Relaxed structures: P63/mmc WSe2(0001) on Pnnm RuSb2(010)

2 cells of WSe2(0001) on 1 of RuSb2(010), with [11-20] along [001]; the film is strained by +4.3% and −3.0% in the plane and +0.1% along its normal. The learned potential PET-MAD placed the film on the substrate, for up to three pairs of terminations. DFT then relaxed up to 6 Å on each side of the interface, with the rest of the substrate held and the rest of the film rigid, and the same atoms of each slab alone.

The strained slab of P63/mmc WSe2(0001) alone (16 Se and 8 W atoms), relaxed in r2SCAN+rVV10:
24
Lattice="3.2012 0 0 0 5.9599 0 0 0 38.4" pbc="T T F"
Se 1.597 0.347 7.64
Se 3.197 3.327 7.64
W 3.197 1.364 9.296
W 1.597 4.344 9.296
Se 1.597 0.347 10.95
Se 3.197 3.327 10.951
Se 1.604 2.276 14.208
Se 0.003 5.256 14.208
W 0.003 1.259 15.868
W 1.604 4.239 15.868
Se 1.603 2.276 17.528
Se 0.003 5.256 17.528
Se 0.003 1.254 20.763
Se 1.604 4.234 20.763
W 1.604 2.271 22.421
W 0.003 5.25 22.421
Se 0.004 1.253 24.079
Se 1.605 4.233 24.079
Se 1.608 2.327 27.409
Se 0.008 5.307 27.409
W 0.007 1.31 29.064
W 1.608 4.29 29.064
Se 1.61 2.325 30.721
Se 0.009 5.305 30.721
